Relaxed surfaces of BiIn3Te4 (I4/mmm)

Miller indices refer to the conventional cell with roughly a = 6.4 Å, c = 12.5 Å. A slab's termination, or an adsorbate's site, needn't be the most stable one. Unless it was free, the lattice is the bulk crystal's, which may come from another functional.

A (001) slab (2 Bi, 6 In and 8 Te atoms), relaxed in RPBE with the first 8 atoms held:
16
Lattice="6.4578 0 0 0 6.4578 0 0 0 24.2247" pbc="T T F"
Te 0 0 5.953
Te 3.229 3.229 6.07
In 3.229 0 6.171
In 0 3.229 6.171
In 0 0 9.272
Te 3.229 0 9.272
Te 0 3.229 9.272
Bi 3.229 3.229 9.272
Te 3.229 3.229 12.533
Te 0 0 12.691
In 3.229 0 12.809
In 0 3.229 12.809
Bi 0 0 15.65
In 3.229 3.229 15.724
Te 3.229 0 15.98
Te 0 3.229 15.98

A (001) slab with H added as an adsorbate (2 Bi, 1 H, 6 In and 8 Te atoms), relaxed in RPBE with the first 8 atoms held:
17
Lattice="6.4578 0 0 0 6.4578 0 0 0 24.2247" pbc="T T F"
Te 0 0 5.953
Te 3.229 3.229 6.07
In 3.229 0 6.171
In 0 3.229 6.171
In 0 0 9.272
Te 3.229 0 9.272
Te 0 3.229 9.272
Bi 3.229 3.229 9.272
Te 3.224 3.224 12.493
Te 6.44 6.44 12.488
In 6.448 3.198 12.849
In 3.198 6.448 12.849
In 3.228 3.228 15.736
Te 6.453 3.226 15.96
Te 3.226 6.453 15.96
Bi 0.124 0.124 16.211
H 0.191 0.191 18.055

A (001) slab with H added as an adsorbate (2 Bi, 1 H, 6 In and 8 Te atoms), relaxed in RPBE with the first 8 atoms held:
17
Lattice="6.4578 0 0 0 6.4578 0 0 0 24.2247" pbc="T T F"
Te 3.229 0 5.935
Te 0 3.229 5.935
In 3.229 3.229 6.09
Bi 0 0 6.203
Te 0 0 9.161
In 3.229 0 9.217
In 0 3.229 9.217
Te 3.229 3.229 9.272
Te 3.218 0.008 12.497
Bi 3.231 3.225 12.58
Te 0.001 3.222 12.682
In 6.444 6.416 12.899
In 6.072 2.814 15.632
Te 3.253 3.235 15.653
In 3.146 6.43 15.67
Te 6.413 0.054 15.995
H 0.401 3.743 16.869

A (001) slab with H added as an adsorbate (2 Bi, 1 H, 6 In and 8 Te atoms), relaxed in RPBE with the first 8 atoms held:
17
Lattice="6.4578 0 0 0 6.4578 0 0 0 24.2247" pbc="T T F"
Te 0 0 5.953
Te 3.229 3.229 6.07
In 3.229 0 6.171
In 0 3.229 6.171
In 0 0 9.272
Te 3.229 0 9.272
Te 0 3.229 9.272
Bi 3.229 3.229 9.272
Te 3.26 3.271 12.64
Te 0.037 0.045 12.716
In 3.246 0.014 12.77
In 0.004 3.263 12.773
In 2.859 2.856 15.627
Bi 6.45 6.443 15.626
Te 3.267 0.098 15.944
Te 0.1 3.271 15.942
H 3.848 3.841 16.656

A (001) slab (2 Bi, 6 In and 8 Te atoms), relaxed in RPBE with the first 8 atoms held:
16
Lattice="6.4578 0 0 0 6.4578 0 0 0 24.2247" pbc="T T F"
Te 3.229 0 5.935
Te 0 3.229 5.935
In 3.229 3.229 6.09
Bi 0 0 6.203
Te 0 0 9.161
In 3.229 0 9.217
In 0 3.229 9.217
Te 3.229 3.229 9.272
Te 6.439 3.196 12.559
Te 3.207 6.434 12.56
Bi 3.211 3.204 12.69
In 6.437 6.423 12.917
Te 3.209 3.206 15.742
In 6.438 3.196 15.678
In 3.213 6.436 15.679
Te 6.439 6.425 16.04

A (001) slab with BiInTe6 beyond the crystal's formula (4 Bi, 10 In and 18 Te atoms), relaxed in r2SCAN+rVV10:
32
Lattice="8.9048 0 0 0 8.9048 0 0 0 26.9673" pbc="T T F"
Te 1.005 4.452 7.084
Te 4.187 0 7.18
Te 8.834 0 7.34
In 2.073 1.846 7.706
In 2.073 7.059 7.706
Te 6.786 2.192 10.241
Bi 0.175 4.452 10.221
Te 6.786 6.713 10.241
In 8.789 0 10.315
Bi 4.579 0 10.437
Te 2.174 2.096 10.553
Te 2.174 6.808 10.553
In 6.677 2.3 13.224
In 6.677 6.605 13.224
Te 0.06 4.452 13.401
Te 4.49 0 13.515
Te 4.415 4.452 13.453
Te 8.844 0 13.566
In 2.228 2.152 13.743
In 2.228 6.752 13.743
Te 6.731 2.356 16.415
Te 6.731 6.549 16.415
Bi 4.326 4.452 16.531
Bi 8.73 0 16.747
Te 2.119 2.26 16.726
In 0.116 4.452 16.652
Te 2.119 6.644 16.726
In 6.832 2.606 19.261
In 6.832 6.299 19.261
Te 0.071 4.452 19.628
Te 4.718 4.452 19.787
Te 7.9 0 19.883

A (001) slab with In2Te4 beyond the crystal's formula (4 Bi, 14 In and 20 Te atoms), relaxed in r2SCAN+rVV10:
38
Lattice="8.9048 0 0 0 8.9048 0 0 0 26.9673" pbc="T T F"
Te 4.452 4.452 6.929
Te 0 0 7.113
Te 0 4.452 7.147
Te 4.452 0 7.154
In 2.307 2.294 7.346
In 6.598 2.294 7.346
In 2.307 6.611 7.346
In 6.598 6.611 7.346
In 0 0 10.032
Bi 4.452 0 10.349
Bi 0 4.452 10.286
Te 2.116 2.119 10.352
Te 6.788 2.119 10.352
Te 2.116 6.786 10.352
Te 6.788 6.786 10.352
Te 0 4.452 13.446
Te 0 0 13.522
Te 4.452 0 13.47
In 2.237 2.226 13.484
In 6.668 2.226 13.484
Te 4.452 4.452 13.498
In 2.237 6.679 13.484
In 6.668 6.679 13.484
Te 2.116 2.334 16.616
Te 6.788 2.334 16.616
Bi 4.452 4.452 16.618
Te 2.116 6.571 16.616
Te 6.788 6.571 16.616
Bi 0 0 16.682
In 0 4.452 16.935
In 2.307 2.158 19.622
In 6.598 2.158 19.622
In 2.307 6.746 19.622
In 6.598 6.746 19.622
Te 0 0 19.82
Te 4.452 4.452 19.813
Te 0 4.452 19.854
Te 4.452 0 20.038

A (001) slab with BiInTe2 beyond the crystal's formula (3 Bi, 7 In and 10 Te atoms), relaxed in r2SCAN+rVV10:
20
Lattice="6.2967 0 0 0 6.2967 0 0 0 26.9552" pbc="T T F"
Te 3.148 0 7.082
Te 0 3.148 7.082
Bi 0 0 7.33
In 3.148 3.148 7.284
In 3.148 0 10.206
In 0 3.148 10.206
Te 0 0 10.301
Te 3.148 3.148 10.341
In 0 0 13.478
Te 3.148 0 13.478
Te 0 3.148 13.478
Bi 3.148 3.148 13.478
Te 3.148 3.148 16.614
Te 0 0 16.654
In 3.148 0 16.749
In 0 3.148 16.749
Bi 0 0 19.625
In 3.148 3.148 19.671
Te 3.148 0 19.873
Te 0 3.148 19.873

A (001) slab with Te2 beyond the crystal's formula (4 Bi, 12 In and 18 Te atoms), relaxed in r2SCAN+rVV10:
34
Lattice="8.9048 0 0 0 8.9048 0 0 0 26.9673" pbc="T T F"
Te 4.058 0 7.056
Te 0.813 4.452 7.054
Te 8.69 0 7.266
In 1.914 1.83 7.576
In 1.914 7.075 7.576
Bi 0.042 4.452 10.135
Bi 4.555 0 10.248
Te 6.691 2.243 10.266
Te 6.691 6.662 10.266
In 8.737 0 10.356
Te 2.194 2.161 10.418
In 4.488 4.452 10.416
Te 2.194 6.744 10.418
Te 4.493 0 13.394
Te 8.894 4.452 13.421
In 2.226 2.175 13.484
In 6.679 2.245 13.484
Te 4.463 4.452 13.546
In 2.226 6.73 13.484
In 6.679 6.659 13.484
Te 8.865 0 13.574
Te 2.259 2.161 16.55
Te 2.259 6.744 16.55
In 4.62 0 16.611
In 8.87 4.452 16.551
Bi 8.802 0 16.72
Te 6.666 2.243 16.701
Te 6.666 6.662 16.701
Bi 4.411 4.452 16.833
In 2.538 1.83 19.391
In 2.538 7.075 19.391
Te 4.667 0 19.701
Te 0.394 0 19.911
Te 3.639 4.452 19.913

A (001) slab with In2Te2 beyond the crystal's formula (2 Bi, 8 In and 10 Te atoms), relaxed in r2SCAN+rVV10:
20
Lattice="6.2967 0 0 0 6.2967 0 0 0 26.9673" pbc="T T F"
Te 0 0 6.998
Te 3.148 3.148 7.101
In 3.148 0 7.283
In 0 3.148 7.283
In 0 0 10.101
Te 3.148 0 10.313
Te 0 3.148 10.313
Bi 3.148 3.148 10.27
Te 3.148 3.148 13.441
Te 0 0 13.527
In 3.148 0 13.484
In 0 3.148 13.484
Bi 0 0 16.697
Te 3.148 0 16.654
Te 0 3.148 16.654
In 3.148 3.148 16.866
In 3.148 0 19.684
In 0 3.148 19.684
Te 0 0 19.866
Te 3.148 3.148 19.969

A (001) slab with Te4 beyond the crystal's formula (4 Bi, 12 In and 20 Te atoms), relaxed in r2SCAN+rVV10:
36
Lattice="8.9048 0 0 0 8.9048 0 0 0 26.9673" pbc="T T F"
Te 4.074 4.643 6.854
Te 0.238 8.853 7.113
Te 0.064 4.618 7.235
Te 4.362 8.856 7.237
In 6.437 6.401 7.394
In 2.318 2.254 7.483
In 2.248 6.743 7.487
In 0.003 0.071 10.005
Te 6.796 2.138 10.211
Bi 4.452 0.052 10.316
Bi 8.893 4.472 10.251
Te 2.118 2.174 10.437
Te 2.107 6.83 10.408
Te 6.785 6.837 10.352
In 6.7 2.217 13.219
Te 4.455 4.405 13.441
In 6.636 6.683 13.444
Te 0 0.021 13.458
Te 4.45 0.047 13.526
Te 0 4.432 13.509
In 2.269 6.674 13.524
In 2.205 2.236 13.748
Te 6.787 2.278 16.53
Te 2.12 6.521 16.615
Te 6.798 6.528 16.559
Bi 4.453 4.401 16.651
Bi 0.012 8.885 16.716
Te 2.109 2.315 16.756
In 8.902 4.381 16.962
In 6.587 2.198 19.484
In 6.657 6.614 19.481
In 2.468 6.957 19.574
Te 4.543 4.502 19.73
Te 8.841 8.739 19.732
Te 8.667 4.504 19.854
Te 4.831 8.714 20.114

A (001) slab with Bi2Te4 beyond the crystal's formula (6 Bi, 12 In and 20 Te atoms), relaxed in r2SCAN+rVV10:
38
Lattice="8.9048 0 0 0 8.9048 0 0 0 26.9552" pbc="T T F"
Te 2.226 6.679 6.958
Te 2.226 2.226 7.18
Te 6.679 6.679 7.18
Te 6.679 2.226 7.318
In 0.062 4.515 7.355
Bi 4.416 4.489 7.435
In 4.39 8.843 7.355
Bi 0.036 8.869 7.435
In 2.226 2.226 10.275
In 6.679 6.679 10.275
Te 8.855 0.049 10.358
Te 4.537 0.084 10.368
In 6.679 2.226 10.371
Te 4.502 4.403 10.358
Te 8.821 4.368 10.368
Te 6.679 2.226 13.434
In 0 0 13.478
Bi 4.452 0 13.478
Te 2.226 2.226 13.478
Bi 0 4.452 13.478
In 4.452 4.452 13.478
Te 2.226 6.679 13.522
Te 6.679 6.679 13.478
Te 0.084 4.537 16.587
Te 4.403 4.502 16.597
In 2.226 6.679 16.585
Te 4.368 8.821 16.587
Te 0.049 8.855 16.597
In 2.226 2.226 16.681
In 6.679 6.679 16.681
Bi 8.869 0.036 19.521
Bi 4.489 4.416 19.521
In 4.515 0.062 19.601
In 8.843 4.39 19.601
Te 2.226 6.679 19.637
Te 2.226 2.226 19.776
Te 6.679 6.679 19.776
Te 6.679 2.226 19.997

A (001) slab with Bi2Te4 beyond the crystal's formula (6 Bi, 12 In and 20 Te atoms), relaxed in r2SCAN+rVV10:
38
Lattice="8.9048 0 0 0 8.9048 0 0 0 26.9552" pbc="T T F"
Te 2.087 2.366 7.172
Te 6.818 2.366 7.172
Te 2.087 6.539 7.172
Te 6.818 6.539 7.172
Bi 0 0 7.387
Bi 4.452 4.452 7.387
In 0 4.452 7.465
In 2.257 2.195 10.243
In 6.648 2.195 10.243
In 2.257 6.709 10.243
In 6.648 6.709 10.243
Te 4.452 0 10.312
Te 0 0 10.356
Te 0 4.452 10.391
Te 4.452 4.452 10.356
In 0 0 13.478
Bi 4.452 0 13.478
Te 2.217 2.235 13.478
Te 6.688 2.235 13.478
Bi 0 4.452 13.478
In 4.452 4.452 13.478
Te 2.217 6.67 13.478
Te 6.688 6.67 13.478
Te 0 0 16.599
Te 4.452 0 16.643
Te 0 4.452 16.564
Te 4.452 4.452 16.599
In 2.257 2.195 16.712
In 6.648 2.195 16.712
In 2.257 6.709 16.712
In 6.648 6.709 16.712
In 0 4.452 19.49
Bi 0 0 19.568
Bi 4.452 4.452 19.568
Te 2.087 2.366 19.784
Te 6.818 2.366 19.784
Te 2.087 6.539 19.784
Te 6.818 6.539 19.784

A (001) slab with In2Te4 beyond the crystal's formula (4 Bi, 14 In and 20 Te atoms), relaxed in r2SCAN+rVV10:
38
Lattice="8.9048 0 0 0 8.9048 0 0 0 26.9552" pbc="T T F"
Te 2.223 2.23 7.4
Te 6.682 2.23 7.4
Bi 0 4.452 7.378
Te 2.223 6.675 7.4
Te 6.682 6.675 7.4
In 0 0 7.451
In 4.452 4.452 7.451
In 2.255 2.198 10.324
In 6.65 2.198 10.324
In 2.255 6.707 10.324
In 6.65 6.707 10.324
Te 0 0 10.433
Te 4.452 4.452 10.433
Te 4.452 0 10.511
Te 0 4.452 10.451
Bi 0 0 13.478
In 4.452 0 13.478
Te 2.242 2.21 13.478
Te 6.663 2.21 13.478
In 0 4.452 13.478
Bi 4.452 4.452 13.478
Te 2.242 6.695 13.478
Te 6.663 6.695 13.478
Te 4.452 0 16.444
Te 0 0 16.523
Te 0 4.452 16.504
Te 4.452 4.452 16.523
In 2.255 2.198 16.631
In 6.65 2.198 16.631
In 2.255 6.707 16.631
In 6.65 6.707 16.631
In 0 0 19.505
In 4.452 4.452 19.505
Te 2.223 2.23 19.556
Te 6.682 2.23 19.556
Bi 0 4.452 19.578
Te 2.223 6.675 19.556
Te 6.682 6.675 19.556

A (001) slab with Te4 beyond the crystal's formula (4 Bi, 12 In and 20 Te atoms), relaxed in r2SCAN+rVV10:
36
Lattice="8.9048 0 0 0 8.9048 0 0 0 26.9673" pbc="T T F"
Te 4.65 0 7.163
Te 8.707 4.452 7.163
Te 8.667 0 7.292
Te 4.69 4.452 7.292
In 6.679 2.226 7.502
In 6.679 6.679 7.502
Bi 4.415 0 10.103
Bi 0.037 4.452 10.103
In 0.045 0 10.226
In 4.407 4.452 10.226
Te 2.226 2.226 10.356
Te 6.679 2.226 10.43
Te 2.226 6.679 10.356
Te 6.679 6.679 10.43
Te 0.032 0 13.467
Te 4.421 0 13.5
In 2.226 2.226 13.484
In 6.679 2.226 13.484
Te 0.032 4.452 13.5
Te 4.421 4.452 13.467
In 2.226 6.679 13.484
In 6.679 6.679 13.484
Te 6.679 2.226 16.537
Te 6.679 6.679 16.537
Te 2.226 2.226 16.611
Te 2.226 6.679 16.611
In 4.407 0 16.741
In 0.045 4.452 16.741
Bi 0.037 0 16.864
Bi 4.415 4.452 16.864
In 6.679 2.226 19.466
In 6.679 6.679 19.466
Te 4.69 0 19.675
Te 8.667 4.452 19.675
Te 8.707 0 19.804
Te 4.65 4.452 19.804
